Relaxed structures from a DFT study of Ta(NtBu)(NEt2)3 adsorbed on bare Cu(111)

They can include metastable forms and reference structures, such as a clean host or a free molecule. Learned potentials proposed many of the starting structures, and made any amorphous part.

A slab (C16Cu108H39N4Ta), relaxed in r2SCAN+rVV10 with the first 54 atoms held:
168
Lattice="13.0813 0 0 -6.5407 11.3288 0 0 0 30" pbc="T T F"
Cu 2.907 0 5
Cu 7.267 0 5
Cu 11.628 0 5
Cu 0.727 1.259 5
Cu 5.087 1.259 5
Cu 9.448 1.259 5
Cu -1.454 2.518 5
Cu 2.907 2.518 5
Cu 7.267 2.518 5
Cu 0.727 3.776 5
Cu 5.087 3.776 5
Cu 9.448 3.776 5
Cu -1.454 5.035 5
Cu 2.907 5.035 5
Cu 7.267 5.035 5
Cu -3.634 6.294 5
Cu 0.727 6.294 5
Cu 5.087 6.294 5
Cu -1.454 7.553 5
Cu 2.907 7.553 5
Cu 7.267 7.553 5
Cu -3.634 8.811 5
Cu 0.727 8.811 5
Cu 5.087 8.811 5
Cu -5.814 10.07 5
Cu -1.454 10.07 5
Cu 2.907 10.07 5
Cu 1.454 0 7.056
Cu 5.814 0 7.056
Cu 10.174 0 7.056
Cu -0.727 1.259 7.056
Cu 3.634 1.259 7.056
Cu 7.994 1.259 7.056
Cu 1.454 2.518 7.056
Cu 5.814 2.518 7.056
Cu 10.174 2.518 7.056
Cu -0.727 3.776 7.056
Cu 3.634 3.776 7.056
Cu 7.994 3.776 7.056
Cu -2.907 5.035 7.056
Cu 1.454 5.035 7.056
Cu 5.814 5.035 7.056
Cu -0.727 6.294 7.056
Cu 3.634 6.294 7.056
Cu 7.994 6.294 7.056
Cu -2.907 7.553 7.056
Cu 1.454 7.553 7.056
Cu 5.814 7.553 7.056
Cu -5.087 8.811 7.056
Cu -0.727 8.811 7.056
Cu 3.634 8.811 7.056
Cu -2.907 10.07 7.056
Cu 1.454 10.07 7.056
Cu 5.814 10.07 7.056
Cu 2.173 1.247 9.098
Cu 6.532 1.245 9.095
Cu 10.896 1.246 9.098
Cu -0.005 2.505 9.098
Cu 4.351 2.507 9.1
Cu 8.714 2.505 9.101
Cu 2.172 3.766 9.102
Cu 6.533 3.765 9.099
Cu 10.893 3.763 9.102
Cu -0.009 5.022 9.098
Cu 4.351 5.025 9.101
Cu 8.714 5.02 9.101
Cu -2.19 6.278 9.097
Cu 2.17 6.283 9.098
Cu 6.531 6.285 9.096
Cu -0.009 7.54 9.104
Cu 4.353 7.542 9.098
Cu 8.712 7.536 9.098
Cu -2.188 8.797 9.105
Cu 2.171 8.798 9.1
Cu 6.534 8.798 9.1
Cu -4.369 10.054 9.098
Cu -0.009 10.055 9.107
Cu 4.357 10.056 9.096
Cu -2.188 11.314 9.104
Cu 2.173 11.313 9.094
Cu 6.535 11.315 9.099
Cu 0.713 1.239 11.139
Cu 5.078 1.246 11.131
Cu 9.441 1.23 11.126
Cu 2.891 2.499 11.136
Cu 7.247 2.499 11.129
Cu 11.622 2.499 11.132
Cu 0.713 3.758 11.142
Cu 5.075 3.765 11.136
Cu 9.439 3.756 11.142
Cu -1.464 5.015 11.144
Cu 2.891 5.02 11.136
Cu 7.253 5.025 11.126
Cu 0.715 6.271 11.142
Cu 5.076 6.281 11.138
Cu 9.435 6.274 11.143
Cu -1.468 7.522 11.135
Cu 2.899 7.53 11.137
Cu 7.255 7.533 11.144
Cu -3.655 8.786 11.135
Cu 0.719 8.787 11.144
Cu 5.077 8.792 11.141
Cu -1.469 10.049 11.143
Cu 2.904 10.05 11.127
Cu 7.255 10.048 11.143
Cu -3.655 11.307 11.127
Cu 0.725 11.323 11.131
Cu 5.081 11.305 11.135
H -1.363 10.152 13.12
H 9.153 3.104 13.272
H 0.799 9.158 13.316
H 3.627 1.979 13.515
H 5.172 4.017 13.598
H 10.804 0.852 13.792
H 7.5 3.329 13.816
H 11.207 2.553 14.013
H 2.625 10.712 14.02
C 8.522 3.222 14.187
H 8.784 5.352 14.212
H -1.393 7.989 14.286
H 3.029 9.022 14.332
C -1.368 10.172 14.25
H 2.451 2.94 14.434
H -2.971 8.757 14.389
C 0.92 9.444 14.391
C 11.028 1.614 14.544
C 3.293 2.248 14.525
H -2.035 10.99 14.518
C 4.852 4.204 14.63
H 4.011 4.904 14.598
C 2.363 9.837 14.622
C -1.931 8.838 14.715
N -0.028 10.495 14.7
C 8.951 4.506 14.885
H 2.945 1.338 15.019
H 11.96 1.336 15.041
N 8.582 2.012 14.985
H 0.684 8.531 14.954
H 10.012 4.5 15.145
H 5.684 4.674 15.16
N 5.576 1.993 15.302
C 4.452 2.886 15.301
Ta 6.982 0.934 15.562
C 9.9 1.74 15.562
H 2.56 10.061 15.676
H 8.372 4.668 15.796
H -1.901 8.757 15.805
H 9.834 0.817 16.146
H 10.159 2.527 16.284
C 3.999 3.156 16.744
H 3.116 3.799 16.756
H 3.754 2.214 17.239
H 0.872 9.837 17.211
H 7.073 3.299 17.324
H 4.794 3.648 17.308
N 7.175 0.563 17.523
H -1.544 10.238 17.758
C 0.582 10.516 18.017
H 8.61 2.858 18.073
C 7.532 2.91 18.236
C -0.791 10.099 18.537
C 6.971 1.543 18.586
H 5.904 1.643 18.832
H -0.787 9.048 18.833
H 1.33 10.396 18.815
H 7.334 3.621 19.04
H -1.088 10.689 19.405
H 7.466 1.174 19.495

A slab (C16Cu108H39N4Ta), relaxed in r2SCAN+rVV10 with the first 54 atoms held:
168
Lattice="13.0813 0 0 -6.5407 11.3288 0 0 0 30" pbc="T T F"
Cu 2.907 0 5
Cu 7.267 0 5
Cu 11.628 0 5
Cu 0.727 1.259 5
Cu 5.087 1.259 5
Cu 9.448 1.259 5
Cu -1.454 2.518 5
Cu 2.907 2.518 5
Cu 7.267 2.518 5
Cu 0.727 3.776 5
Cu 5.087 3.776 5
Cu 9.448 3.776 5
Cu -1.454 5.035 5
Cu 2.907 5.035 5
Cu 7.267 5.035 5
Cu -3.634 6.294 5
Cu 0.727 6.294 5
Cu 5.087 6.294 5
Cu -1.454 7.553 5
Cu 2.907 7.553 5
Cu 7.267 7.553 5
Cu -3.634 8.811 5
Cu 0.727 8.811 5
Cu 5.087 8.811 5
Cu -5.814 10.07 5
Cu -1.454 10.07 5
Cu 2.907 10.07 5
Cu 1.454 0 7.056
Cu 5.814 0 7.056
Cu 10.174 0 7.056
Cu -0.727 1.259 7.056
Cu 3.634 1.259 7.056
Cu 7.994 1.259 7.056
Cu 1.454 2.518 7.056
Cu 5.814 2.518 7.056
Cu 10.174 2.518 7.056
Cu -0.727 3.776 7.056
Cu 3.634 3.776 7.056
Cu 7.994 3.776 7.056
Cu -2.907 5.035 7.056
Cu 1.454 5.035 7.056
Cu 5.814 5.035 7.056
Cu -0.727 6.294 7.056
Cu 3.634 6.294 7.056
Cu 7.994 6.294 7.056
Cu -2.907 7.553 7.056
Cu 1.454 7.553 7.056
Cu 5.814 7.553 7.056
Cu -5.087 8.811 7.056
Cu -0.727 8.811 7.056
Cu 3.634 8.811 7.056
Cu -2.907 10.07 7.056
Cu 1.454 10.07 7.056
Cu 5.814 10.07 7.056
Cu 2.173 1.247 9.103
Cu 6.535 1.245 9.097
Cu 10.892 1.244 9.101
Cu -0.011 2.505 9.105
Cu 4.354 2.505 9.099
Cu 8.714 2.5 9.096
Cu 2.174 3.762 9.1
Cu 6.538 3.763 9.096
Cu 10.894 3.763 9.104
Cu -0.012 5.022 9.106
Cu 4.354 5.023 9.098
Cu 8.714 5.024 9.097
Cu -2.189 6.28 9.102
Cu 2.172 6.285 9.097
Cu 6.535 6.282 9.099
Cu -0.009 7.541 9.101
Cu 4.354 7.541 9.1
Cu 8.711 7.544 9.097
Cu -2.191 8.802 9.098
Cu 2.171 8.798 9.102
Cu 6.532 8.799 9.1
Cu -4.371 10.058 9.1
Cu -0.009 10.058 9.101
Cu 4.351 10.056 9.098
Cu -2.19 11.316 9.099
Cu 2.17 11.312 9.097
Cu 6.532 11.315 9.099
Cu 0.715 1.237 11.136
Cu 5.084 1.234 11.13
Cu 9.428 1.232 11.134
Cu 2.903 2.498 11.139
Cu 7.255 2.494 11.141
Cu 11.61 2.491 11.142
Cu 0.717 3.755 11.14
Cu 5.088 3.761 11.122
Cu 9.419 3.753 11.123
Cu -1.473 5.021 11.145
Cu 2.896 5.024 11.123
Cu 7.254 5.018 11.142
Cu 0.717 6.275 11.135
Cu 5.08 6.276 11.137
Cu 9.423 6.283 11.129
Cu -1.47 7.543 11.13
Cu 2.899 7.537 11.139
Cu 7.253 7.537 11.143
Cu -3.649 8.793 11.142
Cu 0.715 8.796 11.139
Cu 5.077 8.794 11.142
Cu -1.466 10.052 11.141
Cu 2.897 10.052 11.142
Cu 7.254 10.051 11.141
Cu -3.646 11.306 11.137
Cu 0.715 11.307 11.145
Cu 5.075 11.302 11.137
H -1.711 4.946 13.13
H 11.261 2.558 13.279
H 3.441 2.761 13.256
H 2.959 6.819 13.648
H 0.504 7.51 13.611
H 3.079 4.388 13.81
H 2.102 0.403 13.866
H 3.832 0.677 14.055
H 0.207 1.405 14.146
H 5.456 3.951 14.05
C 3.382 3.401 14.171
H 9.273 4.171 14.16
C -1.766 4.944 14.258
H 9.403 5.918 14.292
H 11.836 0.427 14.369
C 11.475 2.546 14.38
H 0.986 8.955 14.516
C 2.905 0.491 14.604
C 9.841 4.976 14.633
H -1.269 5.861 14.571
C 0.65 7.919 14.617
H 3.392 8.215 14.647
C -0.742 1.343 14.684
N -1.008 3.811 14.748
C 3.041 7.18 14.68
C 4.778 3.483 14.771
H 10.489 2.431 14.85
H 5.186 2.499 15.012
N 2.341 2.906 15.049
H -0.314 7.915 15.131
H -3.53 10.855 15.105
H 3.788 6.57 15.193
N 1.258 5.706 15.401
C 1.681 7.078 15.38
C 2.616 1.587 15.624
Ta 0.779 4.012 15.663
H 4.771 4.089 15.681
H 9.712 4.904 15.716
H -0.535 1.252 15.756
H 1.757 1.297 16.236
H 3.466 1.654 16.319
C 1.797 7.607 16.817
H 2.08 8.662 16.818
H -1.356 2.743 17.301
H 0.84 7.5 17.331
H 3.008 4.742 17.422
H 2.551 7.045 17.371
N 0.483 3.687 17.62
H -1.837 5.155 17.778
C -0.833 3.271 18.103
H 3.132 3.146 18.17
C 2.805 4.174 18.334
C -1.708 4.425 18.581
C 1.328 4.222 18.685
H -0.699 2.546 18.921
H 10.387 4.063 18.882
H 1.048 5.256 18.931
H 3.402 4.607 19.138
H -1.265 4.937 19.437
H 1.154 3.627 19.594

A slab (C16Cu108H39N4Ta), relaxed in r2SCAN+rVV10 with the first 54 atoms held:
168
Lattice="13.0813 0 0 -6.5407 11.3288 0 0 0 30" pbc="T T F"
Cu 2.907 0 5
Cu 7.267 0 5
Cu 11.628 0 5
Cu 0.727 1.259 5
Cu 5.087 1.259 5
Cu 9.448 1.259 5
Cu -1.454 2.518 5
Cu 2.907 2.518 5
Cu 7.267 2.518 5
Cu 0.727 3.776 5
Cu 5.087 3.776 5
Cu 9.448 3.776 5
Cu -1.454 5.035 5
Cu 2.907 5.035 5
Cu 7.267 5.035 5
Cu -3.634 6.294 5
Cu 0.727 6.294 5
Cu 5.087 6.294 5
Cu -1.454 7.553 5
Cu 2.907 7.553 5
Cu 7.267 7.553 5
Cu -3.634 8.811 5
Cu 0.727 8.811 5
Cu 5.087 8.811 5
Cu -5.814 10.07 5
Cu -1.454 10.07 5
Cu 2.907 10.07 5
Cu 1.454 0 7.056
Cu 5.814 0 7.056
Cu 10.174 0 7.056
Cu -0.727 1.259 7.056
Cu 3.634 1.259 7.056
Cu 7.994 1.259 7.056
Cu 1.454 2.518 7.056
Cu 5.814 2.518 7.056
Cu 10.174 2.518 7.056
Cu -0.727 3.776 7.056
Cu 3.634 3.776 7.056
Cu 7.994 3.776 7.056
Cu -2.907 5.035 7.056
Cu 1.454 5.035 7.056
Cu 5.814 5.035 7.056
Cu -0.727 6.294 7.056
Cu 3.634 6.294 7.056
Cu 7.994 6.294 7.056
Cu -2.907 7.553 7.056
Cu 1.454 7.553 7.056
Cu 5.814 7.553 7.056
Cu -5.087 8.811 7.056
Cu -0.727 8.811 7.056
Cu 3.634 8.811 7.056
Cu -2.907 10.07 7.056
Cu 1.454 10.07 7.056
Cu 5.814 10.07 7.056
Cu 2.172 1.244 9.1
Cu 6.531 1.242 9.098
Cu 10.893 1.244 9.098
Cu -0.004 2.505 9.103
Cu 4.356 2.503 9.098
Cu 8.713 2.503 9.101
Cu 2.174 3.763 9.101
Cu 6.536 3.761 9.097
Cu 10.891 3.764 9.109
Cu -0.004 5.019 9.099
Cu 4.359 5.022 9.096
Cu 8.714 5.024 9.103
Cu -2.189 6.281 9.106
Cu 2.175 6.282 9.096
Cu 6.535 6.284 9.098
Cu -0.007 7.543 9.092
Cu 4.355 7.541 9.1
Cu 8.714 7.541 9.103
Cu -2.189 8.8 9.1
Cu 2.173 8.799 9.099
Cu 6.532 8.803 9.099
Cu -4.37 10.06 9.099
Cu -0.01 10.057 9.1
Cu 4.352 10.057 9.1
Cu -2.188 11.315 9.101
Cu 2.17 11.313 9.097
Cu 6.532 11.316 9.1
Cu 0.718 1.233 11.142
Cu 5.076 1.236 11.145
Cu 9.434 1.229 11.131
Cu 2.904 2.491 11.131
Cu 7.248 2.491 11.134
Cu 11.621 2.492 11.133
Cu 0.723 3.753 11.147
Cu 5.076 3.754 11.138
Cu 9.426 3.752 11.138
Cu -1.453 5.015 11.138
Cu 2.907 5.022 11.123
Cu 7.24 5.016 11.128
Cu 0.718 6.283 11.121
Cu 5.076 6.278 11.142
Cu 9.433 6.283 11.141
Cu -1.456 7.542 11.132
Cu 2.898 7.535 11.137
Cu 7.247 7.541 11.135
Cu -3.643 8.803 11.136
Cu 0.718 8.796 11.139
Cu 5.074 8.795 11.144
Cu -1.463 10.052 11.146
Cu 2.897 10.051 11.139
Cu 7.256 10.051 11.144
Cu -3.643 11.309 11.145
Cu 0.715 11.308 11.142
Cu 5.077 11.306 11.14
H 9.477 6.217 13.085
H 9.21 3.831 13.203
H 1.128 3.691 13.31
H 11.259 2.54 13.801
H 3.194 5.042 13.759
H 0.804 5.328 13.831
H 1.35 8.656 13.771
H -0.511 7.035 13.903
H 9.786 1.638 14.197
H 1.735 1.673 14.168
C 1.192 4.367 14.2
C -3.509 6.184 14.215
H 0.017 1.306 14.324
C 9.56 3.778 14.274
H 7.482 5.585 14.381
C 10.379 2.52 14.452
H -2.908 7.061 14.468
H 7.768 7.319 14.485
C 2.659 4.537 14.571
N -2.794 4.985 14.573
H -0.964 8.558 14.609
H 3.15 3.575 14.735
C 1.15 8.134 14.713
C 8.164 6.342 14.773
H 1.825 7.278 14.776
C -0.305 7.691 14.767
C 0.935 1.486 14.889
H 8.628 3.708 14.853
N 0.335 3.89 15.262
H 1.189 0.569 15.424
H 10.719 2.41 15.487
H 2.759 5.138 15.478
H 1.391 8.82 15.527
Ta -1.169 5.091 15.813
C 0.765 2.636 15.878
H 8.173 6.275 15.864
N -0.682 6.995 15.998
H -2.315 9.194 16.316
H 1.71 2.787 16.419
H 0.018 2.371 16.627
C -0.814 7.863 17.166
C -2.158 8.582 17.207
H 0 8.597 17.179
H -2.97 7.854 17.269
N -1.635 4.557 17.441
H 9.276 2.995 17.629
H 10.715 2.02 17.974
H -0.702 7.244 18.057
H -2.218 9.24 18.076
C 10.056 2.797 18.368
H 9.123 5.373 18.483
C -2.231 4.077 18.654
C 9.909 5.152 19.209
H 9.585 2.418 19.278
H -0.441 3.025 19.277
H -2.62 6.072 19.409
C -1.122 3.782 19.671
H -0.546 4.686 19.873
H 9.441 4.818 20.139
H -1.543 3.417 20.611

A slab (C16Cu108H39N4Ta), relaxed in r2SCAN+rVV10 with the first 54 atoms held:
168
Lattice="13.0813 0 0 -6.5407 11.3288 0 0 0 30" pbc="T T F"
Cu 2.907 0 5
Cu 7.267 0 5
Cu 11.628 0 5
Cu 0.727 1.259 5
Cu 5.087 1.259 5
Cu 9.448 1.259 5
Cu -1.454 2.518 5
Cu 2.907 2.518 5
Cu 7.267 2.518 5
Cu 0.727 3.776 5
Cu 5.087 3.776 5
Cu 9.448 3.776 5
Cu -1.454 5.035 5
Cu 2.907 5.035 5
Cu 7.267 5.035 5
Cu -3.634 6.294 5
Cu 0.727 6.294 5
Cu 5.087 6.294 5
Cu -1.454 7.553 5
Cu 2.907 7.553 5
Cu 7.267 7.553 5
Cu -3.634 8.811 5
Cu 0.727 8.811 5
Cu 5.087 8.811 5
Cu -5.814 10.07 5
Cu -1.454 10.07 5
Cu 2.907 10.07 5
Cu 1.454 0 7.056
Cu 5.814 0 7.056
Cu 10.174 0 7.056
Cu -0.727 1.259 7.056
Cu 3.634 1.259 7.056
Cu 7.994 1.259 7.056
Cu 1.454 2.518 7.056
Cu 5.814 2.518 7.056
Cu 10.174 2.518 7.056
Cu -0.727 3.776 7.056
Cu 3.634 3.776 7.056
Cu 7.994 3.776 7.056
Cu -2.907 5.035 7.056
Cu 1.454 5.035 7.056
Cu 5.814 5.035 7.056
Cu -0.727 6.294 7.056
Cu 3.634 6.294 7.056
Cu 7.994 6.294 7.056
Cu -2.907 7.553 7.056
Cu 1.454 7.553 7.056
Cu 5.814 7.553 7.056
Cu -5.087 8.811 7.056
Cu -0.727 8.811 7.056
Cu 3.634 8.811 7.056
Cu -2.907 10.07 7.056
Cu 1.454 10.07 7.056
Cu 5.814 10.07 7.056
Cu 2.173 1.249 9.096
Cu 6.532 1.243 9.099
Cu 10.891 1.241 9.095
Cu -0.007 2.507 9.101
Cu 4.354 2.505 9.099
Cu 8.711 2.501 9.098
Cu 2.172 3.764 9.105
Cu 6.533 3.761 9.101
Cu 10.894 3.762 9.094
Cu -0.005 5.024 9.11
Cu 4.356 5.021 9.099
Cu 8.711 5.021 9.098
Cu -2.187 6.282 9.095
Cu 2.173 6.28 9.107
Cu 6.533 6.278 9.099
Cu -0.004 7.537 9.105
Cu 4.356 7.539 9.099
Cu 8.712 7.541 9.099
Cu -2.189 8.801 9.1
Cu 2.176 8.797 9.099
Cu 6.53 8.801 9.097
Cu -4.37 10.059 9.101
Cu -0.007 10.057 9.096
Cu 4.352 10.055 9.1
Cu -2.189 11.318 9.1
Cu 2.172 11.313 9.098
Cu 6.53 11.317 9.095
Cu 0.717 1.232 11.13
Cu 5.077 1.24 11.144
Cu 9.434 1.233 11.136
Cu 2.901 2.494 11.141
Cu 7.254 2.493 11.136
Cu 11.609 2.49 11.121
Cu 9.437 3.749 11.127
Cu 0.719 3.753 11.144
Cu 5.078 3.754 11.146
Cu -1.482 5.017 11.13
Cu 2.909 5.013 11.136
Cu 7.254 5.011 11.14
Cu 5.078 6.274 11.144
Cu 9.437 6.277 11.127
Cu -1.468 7.533 11.129
Cu 2.905 7.539 11.138
Cu 7.248 7.536 11.127
Cu -3.649 8.796 11.136
Cu 0.721 8.799 11.131
Cu 5.076 8.793 11.145
Cu -1.461 10.056 11.132
Cu 2.897 10.052 11.144
Cu 7.249 10.053 11.135
Cu -3.645 11.316 11.135
Cu 0.717 11.311 11.14
Cu 5.074 11.307 11.139
Cu 0.722 6.278 11.155
H 0.442 3.849 13.23
H 0.68 6.176 13.162
H 7.994 4.785 13.429
H -3.564 8.559 13.412
H -1.059 8.993 13.638
H 11.217 3.035 13.807
H 8.72 6.331 13.819
H 9.099 2.293 13.916
H -0.608 1.803 13.987
H -3.894 10.114 14.2
H 7.444 2.793 14.257
C 0.089 3.811 14.298
C 8.283 5.439 14.278
C 0.632 6.144 14.293
C -0.983 2.748 14.389
H 2.523 5.052 14.356
H 6.349 6.374 14.383
C -3.718 9.051 14.383
H -1.422 10.539 14.423
H 2.665 6.799 14.501
H 0.263 7.125 14.59
C -1.26 9.472 14.603
C 8.385 2.485 14.722
N -0.337 5.139 14.675
C 2.056 5.939 14.79
H -4.611 8.615 14.838
H 0.978 3.499 14.863
C 7.027 5.826 15.045
N 9.319 4.793 15.068
H 8.2 1.544 15.244
H -0.373 9.356 15.232
C -2.485 8.833 15.265
H -1.297 2.555 15.419
H 6.488 4.953 15.417
N -2.263 7.423 15.437
Ta -2.055 5.672 15.641
C 8.911 3.536 15.693
H 2.075 5.848 15.88
H 7.279 6.466 15.895
H 9.777 3.122 16.222
H 8.154 3.724 16.469
H -2.905 10.56 16.509
C -2.727 9.489 16.63
H -3.599 9.044 17.114
H -1.033 3.524 17.195
H -1.86 9.353 17.278
N -1.765 5.442 17.595
H -0.115 7.638 17.668
C -1.24 4.163 18.064
H -2.465 7.244 18.365
H 9.943 3.232 18.538
H -0.262 4.31 18.545
C -1.697 6.505 18.595
C -0.332 7.185 18.638
H 0.464 6.473 18.864
C 10.907 3.419 19.013
H 11.343 2.461 19.306
H -0.309 7.967 19.4
H -1.937 6.098 19.585
H 10.726 3.993 19.922

The free adsorbate (C16H39N4Ta), relaxed in r2SCAN+rVV10:
60
C16H39N4Ta
Ta 0.188 -0.24 -0.153
C -3.503 1.054 -1.269
C -2.392 1.632 -0.384
C -2.019 3.034 -0.882
C -2.888 1.716 1.066
N -1.24 0.78 -0.454
H -3.158 0.968 -2.301
H -4.388 1.695 -1.249
H -3.787 0.06 -0.916
H -2.877 3.708 -0.824
H -1.682 2.99 -1.919
H -1.211 3.448 -0.276
H -2.119 2.153 1.705
H -3.116 0.716 1.44
H -3.789 2.331 1.138
C -2.353 -3.204 -1.049
C -1.465 -2.233 -1.82
N -0.201 -1.932 -1.147
C 0.759 -3.018 -1.302
C 2.144 -2.67 -0.789
H -2.618 -2.78 -0.078
H -1.862 -4.164 -0.879
H -3.275 -3.397 -1.601
H -2.001 -1.296 -1.967
H -1.25 -2.647 -2.817
H 0.831 -3.291 -2.365
H 0.398 -3.917 -0.78
H 2.558 -1.828 -1.344
H 2.819 -3.519 -0.906
H 2.133 -2.412 0.276
C 4.177 0.491 -1.333
C 3.095 0.648 -0.269
N 1.747 0.856 -0.791
C 1.625 2.012 -1.679
C 1.976 3.343 -1.024
H 5.123 0.21 -0.866
H 4.343 1.421 -1.877
H 3.91 -0.277 -2.061
H 3.378 1.48 0.394
H 3.081 -0.239 0.371
H 2.25 1.872 -2.571
H 0.593 2.044 -2.027
H 3.031 3.402 -0.747
H 1.771 4.166 -1.712
H 1.381 3.496 -0.122
C 0.831 1.667 2.478
C 0.29 0.308 2.883
N 0.358 -0.675 1.808
C 0.148 -2.036 2.297
C -1.23 -2.281 2.907
H 0.736 2.373 3.304
H 0.277 2.073 1.627
H 1.883 1.604 2.195
H -0.743 0.429 3.239
H 0.869 -0.071 3.739
H 0.287 -2.734 1.468
H 0.921 -2.273 3.045
H -1.35 -3.336 3.164
H -1.383 -1.699 3.816
H -2.011 -2.009 2.193

A slab (C16Cu108H39N4Ta), relaxed in rev-vdW-DF2 with the first 54 atoms held:
168
Lattice="13.2553 0 0 -6.6277 11.4794 0 0 0 30.399" pbc="T T F"
Cu 2.946 0 5.066
Cu 7.364 0 5.066
Cu 11.783 0 5.066
Cu 0.737 1.276 5.066
Cu 5.155 1.276 5.066
Cu 9.574 1.276 5.066
Cu -1.473 2.551 5.066
Cu 2.946 2.551 5.066
Cu 7.364 2.551 5.066
Cu 0.737 3.826 5.066
Cu 5.155 3.826 5.066
Cu 9.574 3.826 5.066
Cu -1.473 5.102 5.066
Cu 2.946 5.102 5.066
Cu 7.364 5.102 5.066
Cu -3.682 6.378 5.066
Cu 0.737 6.378 5.066
Cu 5.155 6.378 5.066
Cu -1.473 7.654 5.066
Cu 2.946 7.654 5.066
Cu 7.364 7.654 5.066
Cu -3.682 8.928 5.066
Cu 0.737 8.928 5.066
Cu 5.155 8.928 5.066
Cu -5.891 10.204 5.066
Cu -1.473 10.204 5.066
Cu 2.946 10.204 5.066
Cu 1.473 0 7.15
Cu 5.891 0 7.15
Cu 10.309 0 7.15
Cu -0.737 1.276 7.15
Cu 3.682 1.276 7.15
Cu 8.1 1.276 7.15
Cu 1.473 2.551 7.15
Cu 5.891 2.551 7.15
Cu 10.309 2.551 7.15
Cu -0.737 3.826 7.15
Cu 3.682 3.826 7.15
Cu 8.1 3.826 7.15
Cu -2.946 5.102 7.15
Cu 1.473 5.102 7.15
Cu 5.891 5.102 7.15
Cu -0.737 6.378 7.15
Cu 3.682 6.378 7.15
Cu 8.1 6.378 7.15
Cu -2.946 7.654 7.15
Cu 1.473 7.654 7.15
Cu 5.891 7.654 7.15
Cu -5.155 8.928 7.15
Cu -0.737 8.928 7.15
Cu 3.682 8.928 7.15
Cu -2.946 10.204 7.15
Cu 1.473 10.204 7.15
Cu 5.891 10.204 7.15
Cu 2.197 1.259 9.215
Cu 6.616 1.258 9.216
Cu 11.038 1.258 9.217
Cu -0.009 2.534 9.218
Cu 4.406 2.535 9.218
Cu 8.827 2.533 9.217
Cu 2.197 3.811 9.22
Cu 6.616 3.81 9.218
Cu 11.036 3.808 9.22
Cu -0.013 5.084 9.219
Cu 4.406 5.087 9.22
Cu 8.825 5.083 9.218
Cu -2.223 6.356 9.216
Cu 2.196 6.361 9.218
Cu 6.614 6.363 9.217
Cu -0.011 7.636 9.222
Cu 4.407 7.637 9.218
Cu 8.824 7.631 9.217
Cu -2.221 8.91 9.222
Cu 2.196 8.91 9.22
Cu 6.617 8.91 9.22
Cu -4.431 10.184 9.217
Cu -0.013 10.184 9.226
Cu 4.41 10.186 9.217
Cu -2.22 11.46 9.223
Cu 2.198 11.46 9.214
Cu 6.618 11.461 9.219
Cu 0.715 1.248 11.288
Cu 9.561 1.244 11.277
Cu 5.14 1.254 11.285
Cu 2.926 2.524 11.28
Cu 7.343 2.527 11.278
Cu 11.768 2.525 11.286
Cu 0.718 3.8 11.292
Cu 5.137 3.804 11.286
Cu 9.558 3.799 11.286
Cu -1.491 5.072 11.295
Cu 2.925 5.077 11.288
Cu 7.345 5.082 11.28
Cu 0.719 6.346 11.291
Cu 9.554 6.348 11.292
Cu 5.137 6.354 11.29
Cu -1.494 7.613 11.279
Cu 2.93 7.624 11.288
Cu 7.344 7.625 11.294
Cu -3.71 8.895 11.28
Cu 0.72 8.898 11.294
Cu 5.138 8.902 11.292
Cu -1.496 10.173 11.293
Cu 2.933 10.178 11.279
Cu 7.345 10.176 11.293
Cu -3.708 11.452 11.275
Cu 0.725 11.463 11.283
Cu 5.14 11.45 11.288
H -1.548 10.104 13.352
H 0.618 9.185 13.539
H 8.945 2.921 13.6
H 3.413 1.738 13.795
H 4.922 3.805 13.913
H 7.248 3.063 14.064
H 10.652 0.776 14.161
H 2.43 10.738 14.3
H 11.004 2.499 14.403
C 8.266 3.03 14.482
H 8.413 5.184 14.45
H -1.585 7.919 14.541
C -1.58 10.118 14.488
H -3.184 8.679 14.575
H 2.85 9.032 14.576
C 0.73 9.435 14.632
H 2.193 2.651 14.726
H -2.268 10.932 14.75
C 3.064 1.982 14.813
C 10.837 1.545 14.928
C 4.578 3.981 14.947
H 3.714 4.663 14.904
C -2.149 8.774 14.941
C 2.171 9.841 14.884
N -0.25 10.454 14.975
C 8.577 4.362 15.165
H 0.508 8.488 15.162
H 2.738 1.047 15.296
N 8.359 1.845 15.329
H 11.772 1.288 15.449
H 9.621 4.425 15.506
H 5.392 4.476 15.499
N 5.343 1.777 15.64
C 4.196 2.649 15.615
Ta 6.775 0.736 15.908
C 9.684 1.632 15.929
H 7.919 4.521 16.034
H -2.162 8.703 16.041
H 2.365 10.044 15.951
H 9.646 0.706 16.525
H 9.902 2.441 16.656
H 2.802 3.539 17.045
C 3.707 2.912 17.052
H 3.47 1.959 17.55
H 0.745 9.802 17.524
H 4.483 3.427 17.636
H 6.8 3.102 17.731
N 6.957 0.354 17.877
H -1.705 9.962 18.077
C 0.395 10.446 18.347
H 8.325 2.68 18.546
C 7.231 2.7 18.661
C -0.938 9.899 18.864
C 6.691 1.307 18.958
H 1.159 10.375 19.149
H 5.606 1.373 19.173
H -0.834 8.845 19.165
H 6.978 3.392 19.478
H -1.298 10.464 19.736
H 7.168 0.926 19.882
